Relaxed point defects in Zn4In2O7 (P63/mmc)

Each is one defect in a periodic cell, named by the atoms that it adds and removes. Nearby atoms may have rearranged, and its site needn't be the most stable one. Unless it was free, the lattice is the bulk crystal's, which may come from another functional.

One O vacancy (In36O125Zn72, charge +2), relaxed in r2SCAN:
233
Lattice="10.163 0 0 5.0815 8.8014 0 0 0 33.0084" pbc="T T T"
In 3.39 0.012 0.031
In 6.766 0.014 0.018
In 5.083 2.949 0.002
In 10.159 5.896 0.035
O 3.365 1.984 1.019
O 6.796 1.982 1.016
O 5.083 4.924 0.971
O 8.441 4.882 0.975
O 11.873 4.884 0.979
O 6.73 7.832 0.973
O 13.582 7.837 0.974
O 10.16 7.85 1.07
Zn 5.062 4.908 2.916
Zn 8.433 4.897 2.937
Zn 11.853 4.894 2.938
Zn 6.75 7.833 2.947
Zn 13.524 7.838 2.948
Zn 3.376 1.957 2.991
Zn 6.774 1.957 2.989
Zn 10.135 7.845 3.033
O 5.072 2.955 3.447
O 15.223 8.779 3.434
O 3.349 0.01 3.539
O 6.77 0.01 3.541
Zn 10.156 1.962 3.483
O 8.434 2.967 3.456
O 11.871 2.966 3.454
O 6.753 5.874 3.468
O 10.146 5.858 3.452
O 13.538 5.875 3.46
Zn 5.075 2.956 5.399
Zn 6.754 5.865 5.42
Zn 10.142 5.864 5.407
Zn 13.538 5.872 5.413
O 10.155 1.949 5.537
Zn 8.457 2.943 5.521
Zn 11.855 2.951 5.514
Zn 8.444 8.796 5.529
Zn 11.849 8.8 5.531
Zn 15.224 8.776 5.49
O 3.415 2.012 5.994
O 6.724 2.012 6.002
O 5.059 4.889 6.036
O 8.444 4.93 6.013
O 11.845 4.937 6.008
O 6.731 7.773 5.998
O 10.148 7.774 6.003
O 13.56 7.774 6.002
O 10.144 0.209 7.947
O 8.63 2.837 7.89
O 11.667 2.842 7.886
O 3.352 0.009 7.973
O 6.77 0.01 7.98
In 3.311 1.989 8.182
In 6.82 1.989 8.19
In 8.452 4.829 8.176
In 11.824 4.835 8.168
In 5.053 4.879 8.189
In 10.142 7.824 8.217
In 6.698 7.858 8.189
In 13.589 7.861 8.192
O 6.768 5.874 8.364
O 13.506 5.879 8.377
O 5.065 2.901 8.462
O 10.137 5.851 8.46
In 10.151 1.983 8.88
O 3.279 1.934 10.37
O 6.837 1.93 10.374
O 8.432 4.79 10.391
O 11.834 4.787 10.386
O 5.053 4.885 10.42
O 6.722 7.869 10.373
O 10.14 7.872 10.393
O 13.553 7.87 10.374
O 10.133 1.937 10.879
Zn 5.055 2.918 10.903
Zn 6.745 5.845 10.925
Zn 10.135 5.842 10.911
Zn 13.517 5.844 10.925
Zn 8.436 8.792 10.996
Zn 11.847 8.801 11.002
Zn 1.776 2.982 11.183
Zn 8.328 2.979 11.192
Zn 5.053 8.656 11.154
O 5.057 2.893 12.875
O 6.765 5.855 12.895
O 10.141 5.852 12.88
O 13.519 5.851 12.893
O 8.449 8.776 12.94
O 11.836 8.776 12.944
O 1.699 2.927 13.089
O 8.419 2.925 13.096
O 5.061 8.74 13.064
Zn 3.399 1.916 13.538
Zn 6.708 1.917 13.541
Zn 10.148 1.92 13.544
Zn 5.066 4.86 13.472
Zn 8.444 4.911 13.532
Zn 11.826 4.913 13.532
Zn 6.778 7.779 13.542
Zn 10.144 7.785 13.505
Zn 13.499 7.772 13.545
O 5.081 4.869 15.431
O 3.408 1.927 15.475
O 6.754 1.928 15.476
O 10.165 1.937 15.49
O 8.48 4.892 15.475
O 11.85 4.891 15.476
O 6.791 7.804 15.483
O 10.163 7.805 15.453
O 13.539 7.8 15.481
In 1.698 2.92 16.498
In 5.085 2.914 16.509
In 8.473 2.92 16.497
In 3.391 5.85 16.516
In 6.781 5.852 16.51
In 10.167 5.856 16.531
In 5.086 8.785 16.523
In 8.485 8.786 16.518
In 11.849 8.784 16.511
O 1.718 0.973 17.545
O 8.456 0.97 17.534
O 3.394 3.884 17.534
O 6.781 3.891 17.524
O 5.091 6.822 17.529
O 5.09 0.957 17.587
O 10.172 3.897 17.579
O 8.49 6.842 17.555
O 11.849 6.841 17.553
Zn 1.761 0.989 19.489
Zn 5.111 0.959 19.546
Zn 8.443 0.97 19.474
Zn 3.403 3.855 19.48
Zn 6.806 3.88 19.462
Zn 10.194 3.899 19.54
Zn 5.111 6.828 19.477
Zn 8.535 6.863 19.5
Zn 11.845 6.851 19.497
O 0.017 0.02 19.917
O 3.386 5.834 19.925
O 6.826 5.841 19.948
O 1.728 2.918 20.136
O 5.113 2.933 20.069
O 8.476 2.917 20.083
O 10.185 5.862 20.131
O 8.492 8.793 20.133
O 11.882 8.786 20.132
Zn 10.178 0.136 21.823
Zn 13.452 5.795 21.832
Zn 6.895 5.793 21.857
Zn 5.109 2.947 22.017
Zn 8.481 2.922 22.037
Zn 1.699 2.909 22.114
Zn 10.167 5.863 22.105
O 5.095 6.846 22.135
Zn 8.466 8.793 22.108
Zn 11.887 8.797 22.108
O 1.632 0.922 22.633
O 5.097 1.029 22.598
O 8.563 0.976 22.643
O 10.142 3.89 22.605
O 3.466 3.977 22.633
O 8.411 6.798 22.636
O 11.944 6.789 22.626
O 6.792 3.948 22.657
In 5.1 6.879 24.134
O 1.752 2.924 24.545
O 10.185 5.898 24.632
O 8.47 8.8 24.61
O 11.899 8.797 24.554
In 8.541 0.947 24.845
In 5.106 0.982 24.795
In 10.202 3.914 24.804
In 3.417 3.996 24.81
In 6.797 3.998 24.821
In 11.938 6.827 24.842
In 1.663 0.956 24.865
O 8.478 2.934 24.942
In 8.433 6.826 24.853
O 5.108 2.959 25.032
O 3.593 5.987 25.122
O 6.612 5.989 25.105
O 5.103 8.612 25.147
O 5.104 0.926 26.974
O 1.738 1.025 27.019
O 8.458 0.983 27.027
O 3.342 3.905 26.99
O 6.83 3.937 27.032
O 10.225 3.938 26.981
O 8.534 6.875 27.006
O 11.832 6.878 26.995
Zn 5.1 2.94 27.43
Zn 0.011 0 27.547
Zn 8.502 2.952 27.517
Zn 3.408 5.878 27.504
Zn 6.794 5.896 27.527
Zn 3.411 0.015 27.589
Zn 6.79 0.006 27.599
Zn 1.714 2.952 27.611
Zn 10.189 5.877 27.583
O 5.096 6.859 27.567
O 5.093 2.926 29.412
O 8.502 2.955 29.51
O 13.463 5.848 29.5
O 6.88 5.854 29.524
O 10.173 5.854 29.545
O 3.384 0.034 29.551
O 6.794 0.032 29.562
O 10.178 0.107 29.567
O 11.865 2.954 29.573
Zn 5.091 6.839 29.755
Zn 3.445 3.94 29.945
Zn 6.772 3.925 29.908
Zn 5.087 1.017 30.034
Zn 8.491 1.022 30.022
Zn 8.49 6.857 30.032
Zn 11.858 6.857 30.031
Zn 1.695 1.012 30.057
Zn 10.171 3.914 30.066
O 5.077 6.788 31.808
O 3.458 3.936 31.911
O 6.708 3.931 31.89
O 5.077 0.996 31.997
O 8.493 6.877 31.995
O 11.834 6.872 31.995
O 1.607 1.056 32.076
O 8.552 1.056 32.054
O 10.163 3.808 32.076
In 5.075 8.64 32.804
In 1.834 3.026 32.883
In 8.325 3.023 32.875
In 3.4 5.885 32.926
In 6.759 5.882 32.909

One interstitial Zn atom (In36O126Zn73, charge +3, atomic moments summing to 0.9 μB), loosely relaxed in r2SCAN:
235
Lattice="10.163 0 0 5.0815 8.8014 0 0 0 33.0084" pbc="T T T"
In 3.382 0 0.026
In 8.481 2.941 0.022
In 11.849 2.938 0.026
In 6.782 5.883 0.017
O 6.786 1.944 0.992
O 3.368 1.952 1.01
O 5.072 4.916 0.99
O 8.488 4.908 1.025
O 11.858 4.926 1.004
O 10.189 7.818 1.005
O 13.626 7.874 0.974
O 10.167 1.999 1.163
O 6.811 7.811 1.162
Zn 0.099 0.06 1.432
Zn 6.741 1.968 2.938
Zn 5.065 4.878 2.936
Zn 11.828 4.901 2.945
Zn 10.137 7.831 2.944
Zn 3.362 1.968 2.968
Zn 8.443 4.896 2.971
Zn 13.397 7.751 2.978
Zn 10.126 2.108 3.288
Zn 6.884 7.728 3.29
O 15.141 8.749 3.387
O 6.733 0.011 3.499
O 3.466 0.056 3.533
O 5.06 2.938 3.465
O 1.763 3.007 3.533
O 8.336 2.989 3.532
O 6.744 5.745 3.537
O 13.527 5.848 3.498
O 10.14 5.876 3.5
Zn 5.049 2.921 5.406
Zn 13.523 5.85 5.449
Zn 10.145 5.86 5.45
Zn 11.823 8.789 5.45
Zn 3.39 0.003 5.535
Zn 10.161 0.004 5.455
O 10.134 1.959 5.463
Zn 8.419 2.928 5.53
Zn 11.854 2.945 5.535
Zn 6.746 5.843 5.538
O 6.759 7.811 5.469
O 3.415 1.981 6.033
O 8.478 4.898 6.03
O 13.524 7.813 5.997
O 6.682 1.925 6.052
O 5.009 4.833 6.054
O 11.839 4.948 6.06
O 10.196 7.786 6.058
O 0.135 0.081 7.866
O 8.564 2.833 7.884
O 11.682 2.848 7.887
O 6.747 6.002 7.889
O 8.305 8.701 7.887
In 13.617 7.865 8.139
In 3.293 1.906 8.189
In 6.761 1.952 8.204
In 8.403 4.846 8.197
In 11.829 4.843 8.214
In 5.08 4.883 8.205
In 10.099 7.819 8.212
O 13.526 5.887 8.433
O 11.852 8.764 8.435
O 5.015 2.898 8.527
O 10.114 5.837 8.514
In 10.126 1.911 8.73
In 6.716 7.819 8.728
O 3.248 1.876 10.367
O 6.821 1.974 10.4
O 8.362 4.823 10.375
O 11.853 4.801 10.412
O 5.122 4.925 10.402
O 10.078 7.863 10.41
O 13.644 7.881 10.371
O 6.746 7.802 10.748
O 10.128 1.943 10.751
Zn 5.063 2.925 10.897
Zn 10.134 5.85 10.911
Zn 13.551 5.885 10.915
Zn 11.86 8.797 10.912
Zn 3.446 0.04 11.155
Zn 1.757 2.967 11.154
Zn 8.347 2.971 11.161
Zn 6.751 5.743 11.157
Zn 15.152 8.748 11.268
O 5.04 2.909 12.871
O 10.138 5.85 12.888
O 13.521 5.862 12.893
O 11.836 8.776 12.89
O 8.429 2.937 13.071
O 11.851 2.926 13.066
O 6.761 5.83 13.068
O 8.462 8.798 13.066
O 15.219 8.786 13.162
Zn 6.707 1.913 13.535
Zn 5.014 4.85 13.534
Zn 11.829 4.909 13.532
Zn 10.167 7.786 13.531
Zn 3.392 1.957 13.588
Zn 10.133 1.97 13.601
Zn 8.488 4.899 13.593
Zn 6.775 7.788 13.6
Zn 13.479 7.782 13.562
O 6.761 1.943 15.476
O 3.399 1.957 15.517
O 10.166 1.97 15.532
O 5.069 4.874 15.476
O 8.484 4.892 15.522
O 11.858 4.898 15.481
O 6.792 7.809 15.53
O 10.176 7.812 15.481
O 13.532 7.807 15.498
In 1.701 2.942 16.549
In 5.086 2.93 16.538
In 8.471 2.932 16.541
In 3.387 5.86 16.542
In 6.781 5.859 16.541
In 5.085 8.797 16.519
In 8.485 8.794 16.547
In 11.855 8.795 16.543
In 10.176 5.869 16.552
O 1.702 0.975 17.56
O 5.091 0.979 17.584
O 8.474 0.972 17.552
O 3.401 3.911 17.584
O 6.775 3.904 17.568
O 10.178 3.924 17.588
O 5.085 6.84 17.552
O 8.491 6.843 17.588
O 11.861 6.84 17.588
Zn 1.721 0.969 19.495
Zn 5.095 0.997 19.531
Zn 8.5 0.964 19.491
Zn 3.424 3.899 19.533
Zn 6.793 3.897 19.516
Zn 10.197 3.927 19.53
Zn 5.11 6.837 19.491
Zn 8.513 6.836 19.53
Zn 11.878 6.836 19.532
O 6.803 0.008 20.043
O 8.493 2.921 20.037
O 3.423 5.868 20.045
O 6.796 5.862 20.035
O 3.405 0.002 20.062
O 1.724 2.921 20.056
O 5.109 2.936 20.149
O 5.108 8.793 20.065
O 10.193 5.868 20.159
Zn 0.032 0.016 22.002
Zn 3.408 0.007 22.002
Zn 6.807 0.011 21.979
Zn 1.711 2.938 21.995
Zn 8.506 2.948 21.973
Zn 3.412 5.884 21.979
Zn 6.81 5.884 21.97
Zn 5.111 2.947 22.114
Zn 10.194 5.883 22.122
O 5.113 0.895 22.603
O 1.712 0.984 22.63
O 8.503 0.992 22.611
O 10.188 3.828 22.601
O 3.332 3.972 22.602
O 6.89 3.974 22.598
O 5.114 6.858 22.602
O 8.41 6.901 22.602
O 11.978 6.912 22.604
O 5.116 2.955 24.346
O 10.199 5.889 24.342
In 8.5 0.996 24.746
In 5.111 6.854 24.731
In 1.706 0.982 24.773
In 5.109 1.011 24.775
In 3.426 3.917 24.775
In 6.802 3.926 24.767
In 10.195 3.944 24.765
In 8.511 6.854 24.768
In 11.883 6.86 24.768
O 3.41 0.019 25.022
O 6.81 0.025 25.048
O 1.721 2.938 25.027
O 8.504 2.944 25.05
O 5.095 8.801 25.042
O 3.425 5.883 25.055
O 6.8 5.89 25.061
O 6.739 3.888 26.948
O 10.201 4.011 26.948
O 8.574 6.828 26.949
O 5.101 1.071 26.954
O 3.477 3.88 26.955
O 11.813 6.821 26.951
O 1.708 0.984 27.076
O 8.503 0.993 27.099
O 5.111 6.865 27.11
Zn 3.441 0.005 27.431
Zn 6.768 0.002 27.419
Zn 1.725 2.973 27.432
Zn 8.5 2.991 27.415
Zn 3.385 5.86 27.418
Zn 6.839 5.864 27.415
Zn 0.024 0.011 27.512
Zn 5.114 2.953 27.606
Zn 10.191 5.883 27.609
O 8.493 3.022 29.4
O 11.873 2.998 29.418
O 6.864 5.846 29.402
O 13.513 5.843 29.409
O 8.532 8.788 29.418
O 11.817 8.783 29.408
O 0.014 0.012 29.616
O 5.111 2.952 29.555
O 10.174 5.876 29.559
Zn 8.314 1.102 29.735
Zn 5.11 6.651 29.732
Zn 1.874 1.084 29.809
Zn 5.097 0.975 30.013
Zn 3.391 3.928 30.013
Zn 6.829 3.944 30.024
Zn 10.184 3.913 30.015
Zn 8.48 6.868 30.014
Zn 11.876 6.855 29.989
O 8.369 1.075 31.79
O 5.11 6.717 31.788
In 15.201 8.781 31.795
O 1.755 1.018 31.856
O 5.067 0.974 31.964
O 3.371 3.911 31.963
O 6.798 3.929 31.974
O 10.169 3.877 31.979
O 8.438 6.877 31.977
O 11.896 6.875 31.951
In 5.08 2.939 32.94
In 6.779 0.014 32.965
In 3.396 5.873 32.966
In 10.17 5.879 32.97

One interstitial In atom (In37O126Zn72, charge +1), loosely relaxed in r2SCAN:
235
Lattice="10.163 0 0 5.0815 8.8014 0 0 0 33.0084" pbc="T T T"
O 11.86 4.868 0.922
O 10.153 7.83 0.925
O 13.567 7.828 0.917
O 3.28 1.895 0.984
O 6.777 1.946 0.973
O 10.26 1.893 0.981
O 5.082 4.895 0.969
O 8.466 4.889 0.973
O 6.769 7.937 0.984
In 1.684 0.975 2.089
Zn 6.772 1.946 2.929
Zn 5.075 4.89 2.928
Zn 8.469 4.889 2.928
Zn 11.854 4.864 2.87
Zn 10.142 7.831 2.875
Zn 13.557 7.826 2.866
O 0.052 0.03 3.388
O 3.321 0.034 3.385
O 1.69 2.857 3.387
O 10.171 5.87 3.425
O 13.537 5.869 3.424
O 11.853 8.786 3.427
Zn 3.613 2.084 3.536
Zn 9.928 2.085 3.538
Zn 6.772 7.555 3.534
O 5.244 3.027 3.56
O 8.297 3.028 3.564
O 6.772 5.67 3.565
Zn 10.166 5.867 5.395
Zn 13.539 5.866 5.393
Zn 11.854 8.792 5.396
Zn 3.382 0.001 5.58
O 3.423 1.976 5.584
O 10.123 1.974 5.581
Zn 1.692 2.928 5.581
Zn 5.155 2.976 5.618
Zn 8.392 2.973 5.62
Zn 6.774 5.781 5.619
O 6.772 7.779 5.578
Zn 5.08 8.8 5.582
O 11.853 4.922 5.979
O 10.189 7.801 5.977
O 13.51 7.799 5.984
O 6.77 1.875 6.06
O 5.011 4.926 6.059
O 8.53 4.921 6.058
O 0.102 0.058 7.819
O 3.268 0.059 7.816
O 1.685 2.798 7.817
O 4.975 2.873 7.959
O 8.573 2.864 7.959
O 6.773 5.992 7.955
In 11.851 4.816 8.161
In 10.097 7.85 8.158
In 13.597 7.85 8.164
In 6.77 1.965 8.258
In 5.094 4.881 8.257
In 8.446 4.872 8.255
O 10.175 5.87 8.48
O 13.525 5.871 8.503
O 11.846 8.772 8.502
In 3.339 1.926 8.628
In 10.204 1.921 8.647
In 6.767 7.876 8.645
O 6.765 2.018 10.432
O 5.134 4.848 10.431
O 8.4 4.847 10.429
O 11.841 4.768 10.409
O 10.049 7.867 10.406
O 13.624 7.866 10.415
O 3.373 1.946 10.689
O 10.15 1.941 10.706
O 6.759 7.815 10.704
Zn 10.163 5.866 10.91
Zn 13.527 5.858 10.911
Zn 11.834 8.782 10.913
Zn 5.145 2.969 11.133
Zn 8.394 2.97 11.135
Zn 6.772 5.782 11.136
Zn 11.852 2.988 11.239
Zn 15.162 8.747 11.244
Zn 8.516 8.768 11.236
O 10.155 5.863 12.902
O 13.531 5.856 12.904
O 11.837 8.788 12.905
O 5.077 2.93 13.059
O 8.445 2.936 13.064
O 11.847 2.936 13.148
O 6.767 5.845 13.064
O 8.467 8.79 13.144
O 15.224 8.788 13.151
Zn 6.762 1.908 13.584
Zn 3.392 1.955 13.631
Zn 10.132 1.964 13.616
Zn 5.032 4.898 13.582
Zn 8.496 4.904 13.587
Zn 11.839 4.934 13.568
Zn 6.769 7.792 13.618
Zn 10.191 7.784 13.571
Zn 13.485 7.785 13.55
O 6.761 1.935 15.521
O 5.055 4.885 15.519
O 8.478 4.892 15.526
O 11.838 4.904 15.513
O 10.164 7.804 15.516
O 13.516 7.805 15.499
O 3.383 1.948 15.562
O 10.148 1.958 15.552
O 6.774 7.816 15.552
In 6.768 5.863 16.545
In 15.23 8.796 16.545
In 5.071 2.926 16.56
In 8.46 2.929 16.558
In 11.847 2.936 16.561
In 10.159 5.866 16.583
In 13.531 5.865 16.56
In 8.466 8.795 16.575
In 11.844 8.788 16.559
O 1.684 0.979 17.602
O 5.082 0.965 17.606
O 8.455 0.964 17.578
O 3.372 3.912 17.588
O 6.768 3.911 17.559
O 10.16 3.913 17.607
O 5.068 6.843 17.56
O 8.465 6.842 17.605
O 11.848 6.846 17.612
Zn 1.699 0.996 19.545
Zn 8.446 0.964 19.517
Zn 3.367 3.903 19.529
Zn 6.774 3.915 19.496
Zn 5.081 6.848 19.493
Zn 5.082 0.968 19.557
Zn 10.169 3.931 19.556
Zn 8.479 6.865 19.555
Zn 11.848 6.855 19.561
O 5.086 2.946 20.03
O 8.455 2.931 20.032
O 3.4 5.87 20.032
O 6.763 5.863 20.04
O 15.235 8.795 20.035
O 3.382 0.01 20.113
O 6.777 0.004 20.128
O 11.858 2.945 20.134
O 10.159 5.878 20.119
Zn 0.015 0.017 21.965
Zn 5.094 2.943 21.964
Zn 8.479 2.931 21.965
Zn 3.408 5.877 21.962
Zn 6.783 5.873 21.972
Zn 3.371 0.007 22.08
Zn 6.785 0.005 22.09
Zn 11.848 2.93 22.096
Zn 10.157 5.862 22.086
O 1.645 0.946 22.592
O 5.078 1.049 22.569
O 8.538 1.015 22.594
O 6.79 3.914 22.588
O 10.106 3.886 22.579
O 3.482 3.968 22.585
O 8.415 6.823 22.579
O 11.923 6.808 22.567
O 5.093 6.862 22.592
O 1.731 2.958 24.439
O 3.397 0.009 24.531
O 6.79 0.007 24.455
O 10.172 5.877 24.503
In 8.485 0.984 24.745
In 3.428 3.936 24.733
In 6.807 3.915 24.708
In 5.096 6.874 24.71
In 1.712 1.009 24.79
In 5.099 0.987 24.763
In 10.192 3.918 24.772
In 8.474 6.85 24.778
In 11.873 6.852 24.76
O 5.114 2.944 25.034
O 3.414 5.89 25.046
O 6.773 5.869 24.995
O 0.022 0.02 25.075
O 8.496 2.939 25.056
O 5.096 0.922 26.926
O 3.357 3.889 26.939
O 10.246 3.951 26.933
O 8.528 6.879 26.937
O 11.811 6.884 26.921
O 8.412 0.946 26.954
O 1.767 1.03 26.957
O 6.793 3.923 26.971
O 5.097 6.85 26.994
Zn 5.1 2.945 27.411
Zn 8.467 2.935 27.414
Zn 3.393 5.87 27.41
Zn 6.777 5.863 27.431
Zn 15.235 8.798 27.425
Zn 3.419 0.006 27.524
Zn 1.725 2.958 27.547
Zn 10.183 5.883 27.518
Zn 11.851 8.794 27.534
O 10.163 0.017 29.411
O 5.097 2.937 29.392
O 8.489 2.945 29.391
O 6.797 5.87 29.414
O 13.55 5.872 29.396
O 3.411 -0.001 29.477
O 6.777 0 29.482
O 1.708 2.957 29.499
O 10.172 5.871 29.465
Zn 1.693 0.978 29.892
Zn 5.103 1.019 29.946
Zn 8.472 1.012 29.915
Zn 3.447 3.94 29.928
Zn 6.792 3.916 29.938
Zn 10.147 3.915 29.943
Zn 5.096 6.839 29.878
Zn 8.463 6.828 29.941
Zn 11.884 6.834 29.962
O 1.695 0.973 31.846
O 5.096 1.02 31.908
O 8.456 1.02 31.888
O 3.439 3.908 31.896
O 6.778 3.905 31.905
O 10.122 3.907 31.906
O 5.106 6.812 31.867
O 8.449 6.813 31.905
O 11.86 6.839 31.91
In 11.861 2.978 32.765
In 8.51 8.775 32.78
In 15.203 8.772 32.763
In 3.393 5.867 32.937
In 6.775 5.856 32.946
In 10.163 5.865 32.949
In 11.86 8.8 32.932
In 5.094 2.939 32.968
In 8.462 2.936 32.967

One interstitial In atom (In37O126Zn72, charge +2, atomic moments summing to 0.7 μB), loosely relaxed in r2SCAN:
235
Lattice="10.163 0 0 5.0815 8.8014 0 0 0 33.0084" pbc="T T T"
O 11.862 4.869 0.919
O 10.155 7.828 0.923
O 13.565 7.826 0.917
O 3.287 1.902 1.01
O 10.254 1.899 1.013
O 6.776 1.95 0.972
O 5.084 4.892 0.968
O 8.465 4.888 0.972
O 6.77 7.931 1.022
In 1.688 0.982 2.081
Zn 6.772 1.949 2.918
Zn 5.077 4.888 2.916
Zn 8.467 4.888 2.917
Zn 11.854 4.865 2.855
Zn 10.149 7.827 2.859
Zn 13.556 7.825 2.856
O 0.049 0.03 3.409
O 3.327 0.033 3.405
O 1.691 2.861 3.41
O 10.171 5.868 3.433
O 13.537 5.867 3.431
O 11.853 8.786 3.435
Zn 3.617 2.086 3.523
Zn 9.924 2.087 3.52
Zn 6.772 7.551 3.506
O 5.247 3.029 3.576
O 8.293 3.03 3.578
O 6.772 5.667 3.576
Zn 10.164 5.867 5.391
Zn 13.533 5.862 5.388
Zn 11.851 8.791 5.391
O 3.424 1.976 5.609
O 10.122 1.976 5.6
Zn 1.69 2.929 5.561
Zn 5.156 2.977 5.61
Zn 8.391 2.972 5.611
Zn 6.772 5.783 5.606
O 6.772 7.779 5.594
Zn 5.079 8.798 5.558
Zn 8.464 8.799 5.558
O 11.849 4.923 5.992
O 10.189 7.799 5.99
O 13.508 7.797 5.993
O 6.769 1.872 6.071
O 5.007 4.927 6.069
O 8.529 4.923 6.067
O 0.097 0.056 7.825
O 3.267 0.055 7.826
O 1.681 2.801 7.827
O 4.985 2.878 7.962
O 8.558 2.87 7.957
O 6.769 5.978 7.952
In 11.848 4.82 8.159
In 8.448 4.875 8.249
In 10.098 7.846 8.156
In 13.591 7.845 8.157
In 6.769 1.957 8.254
In 5.085 4.883 8.252
O 10.173 5.87 8.484
O 13.52 5.871 8.503
O 11.845 8.768 8.502
In 3.344 1.93 8.593
In 10.191 1.925 8.612
In 6.762 7.863 8.61
O 6.766 2.023 10.415
O 5.138 4.847 10.414
O 8.394 4.845 10.412
O 11.841 4.762 10.392
O 10.043 7.871 10.389
O 13.632 7.872 10.393
O 3.369 1.945 10.647
O 10.156 1.939 10.663
O 6.759 7.821 10.661
Zn 10.159 5.864 10.91
Zn 13.527 5.859 10.914
Zn 11.834 8.783 10.916
Zn 5.144 2.97 11.13
Zn 8.395 2.969 11.133
Zn 6.771 5.784 11.134
Zn 11.852 2.985 11.232
Zn 8.512 8.77 11.227
Zn 15.165 8.75 11.238
O 10.158 5.864 12.888
O 13.533 5.861 12.892
O 11.842 8.789 12.893
O 5.077 2.931 13.047
O 8.453 2.935 13.052
O 11.846 2.932 13.133
O 6.769 5.854 13.053
O 8.464 8.792 13.127
O 15.226 8.791 13.137
Zn 6.767 1.911 13.593
Zn 3.391 1.955 13.643
Zn 10.136 1.96 13.641
Zn 5.037 4.903 13.591
Zn 8.5 4.907 13.595
Zn 11.842 4.935 13.575
Zn 6.767 7.8 13.641
Zn 10.193 7.787 13.576
Zn 13.489 7.788 13.573
O 6.765 1.936 15.52
O 5.057 4.888 15.517
O 8.479 4.892 15.524
O 11.841 4.903 15.51
O 10.165 7.808 15.511
O 13.52 7.809 15.507
O 3.383 1.949 15.564
O 10.15 1.956 15.564
O 6.773 7.821 15.561
In 5.072 2.927 16.573
In 8.462 2.929 16.577
In 11.849 2.937 16.581
In 6.77 5.865 16.559
In 10.16 5.868 16.59
In 13.532 5.866 16.575
In 8.468 8.795 16.593
In 11.845 8.79 16.574
In 15.231 8.798 16.577
O 1.688 0.98 17.61
O 5.083 0.966 17.607
O 8.452 0.965 17.59
O 3.375 3.915 17.591
O 6.769 3.912 17.559
O 10.162 3.916 17.608
O 5.069 6.841 17.565
O 8.469 6.841 17.607
O 11.848 6.846 17.612
Zn 8.44 0.961 19.539
Zn 3.368 3.903 19.542
Zn 6.773 3.914 19.503
Zn 5.08 6.846 19.504
Zn 1.701 0.988 19.561
Zn 5.079 0.966 19.566
Zn 10.171 3.925 19.565
Zn 8.48 6.857 19.564
Zn 11.845 6.851 19.569
O 5.086 2.944 20.026
O 8.453 2.931 20.028
O 3.398 5.868 20.03
O 6.763 5.861 20.037
O 15.233 8.793 20.034
O 3.385 0.003 20.111
O 6.773 0 20.127
O 11.859 2.941 20.13
O 10.16 5.872 20.116
Zn 0.011 0.015 21.969
Zn 5.093 2.942 21.965
Zn 8.477 2.931 21.967
Zn 3.406 5.877 21.966
Zn 6.782 5.872 21.973
Zn 3.373 0.005 22.085
Zn 6.779 0.002 22.095
Zn 11.845 2.928 22.097
Zn 10.157 5.86 22.088
O 1.643 0.944 22.587
O 8.533 1.014 22.591
O 5.077 1.051 22.568
O 6.788 3.915 22.587
O 10.104 3.884 22.576
O 3.481 3.967 22.583
O 8.415 6.82 22.576
O 11.922 6.806 22.568
O 5.092 6.86 22.59
O 1.73 2.957 24.438
O 3.396 0.01 24.524
O 6.788 0.005 24.459
O 10.171 5.876 24.505
In 8.483 0.984 24.746
In 3.427 3.935 24.734
In 6.806 3.917 24.709
In 5.097 6.874 24.71
In 1.712 1.007 24.79
In 5.096 0.987 24.766
In 10.191 3.916 24.772
In 8.474 6.852 24.778
In 11.871 6.851 24.764
O 5.113 2.945 25.042
O 6.773 5.871 25.007
O 0.02 0.019 25.078
O 8.493 2.939 25.061
O 3.414 5.89 25.052
O 5.094 0.92 26.931
O 3.355 3.89 26.946
O 10.246 3.951 26.937
O 8.529 6.881 26.942
O 11.81 6.884 26.928
O 8.413 0.945 26.961
O 1.767 1.029 26.96
O 6.793 3.922 26.985
O 5.097 6.852 27.004
Zn 5.098 2.943 27.406
Zn 8.47 2.934 27.411
Zn 3.394 5.872 27.409
Zn 6.778 5.866 27.425
Zn 15.237 8.799 27.425
Zn 3.417 0.006 27.528
Zn 1.724 2.956 27.546
Zn 10.182 5.882 27.519
Zn 11.851 8.795 27.532
O 10.167 0.019 29.421
O 5.099 2.935 29.395
O 8.496 2.943 29.394
O 6.799 5.87 29.417
O 13.552 5.876 29.403
O 3.408 0.001 29.488
O 6.777 0.003 29.488
O 1.71 2.955 29.506
O 10.171 5.872 29.472
Zn 1.693 0.979 29.895
Zn 5.102 1.019 29.94
Zn 8.474 1.011 29.905
Zn 3.45 3.942 29.909
Zn 6.798 3.911 29.909
Zn 10.151 3.915 29.937
Zn 5.102 6.839 29.868
Zn 8.462 6.829 29.937
Zn 11.882 6.838 29.952
O 1.694 0.972 31.868
O 5.093 1.02 31.911
O 8.462 1.019 31.89
O 3.439 3.907 31.891
O 6.78 3.905 31.895
O 10.124 3.904 31.909
O 5.111 6.817 31.871
O 8.446 6.817 31.911
O 11.861 6.84 31.908
In 11.865 2.982 32.759
In 8.512 8.776 32.78
In 15.201 8.771 32.766
In 6.78 0.001 32.916
In 5.097 2.943 32.946
In 8.46 2.937 32.949
In 3.396 5.866 32.918
In 6.773 5.851 32.928
In 10.163 5.864 32.932
